Relaxed structures: Cmcm ZrSi(010) on Fm-3m Rh(100)

1 cell of ZrSi(010) on 2 of Rh(100), with [100] along [001]; the film is strained by +1.2% and +0.8% in the plane and −0.2% along its normal. The learned potential PET-MAD placed the film on the substrate, for up to three pairs of terminations. DFT then relaxed up to 6 Å on each side of the interface, with the rest of the substrate held and the rest of the film rigid, and the same atoms of each slab alone.

The interface (14 Rh, 6 Si and 6 Zr atoms), relaxed in r2SCAN+rVV10:
26
Lattice="2.6831 2.6831 0 -2.6831 2.6831 0 0 0 40.32" pbc="T T F"
Rh -2.678 2.68 7.146
Rh 0.005 2.68 7.146
Rh -1.34 1.339 8.954
Rh -1.34 4.022 8.954
Rh -2.683 2.683 10.848
Rh 0.001 2.683 10.848
Rh -1.342 1.342 12.742
Rh 1.342 1.342 12.742
Rh 0 0 14.64
Rh 0 2.683 14.639
Rh -1.342 1.342 16.472
Rh 1.341 1.342 16.513
Rh 0 0 18.451
Rh 0 2.683 18.453
Si 1.341 1.342 19.953
Zr -1.342 1.342 20.633
Zr 1.341 1.342 22.753
Si -1.343 1.342 23.396
Si 2.682 2.683 24.949
Zr -0.001 2.684 25.611
Zr 2.681 2.683 27.696
Si -0.001 2.683 28.36
Si 1.34 1.343 29.92
Zr -1.341 1.342 30.506
Zr -1.342 4.021 32.7
Si 1.34 4.022 33.195

The strained slab of Cmcm ZrSi(010) alone (6 Si and 6 Zr atoms), relaxed in r2SCAN+rVV10:
12
Lattice="2.6831 2.6831 0 -2.6831 2.6831 0 0 0 26.88" pbc="T T F"
Si 1.339 1.34 6.861
Zr 1.339 4.024 7.358
Zr 1.339 1.341 9.567
Si 1.339 4.024 10.151
Si 2.68 2.683 11.736
Zr -0.003 2.683 12.398
Zr 2.679 2.683 14.482
Si -0.003 2.682 15.146
Si 1.338 1.342 16.706
Zr 1.34 4.024 17.293
Zr -1.344 4.021 19.486
Si 1.338 4.021 19.982
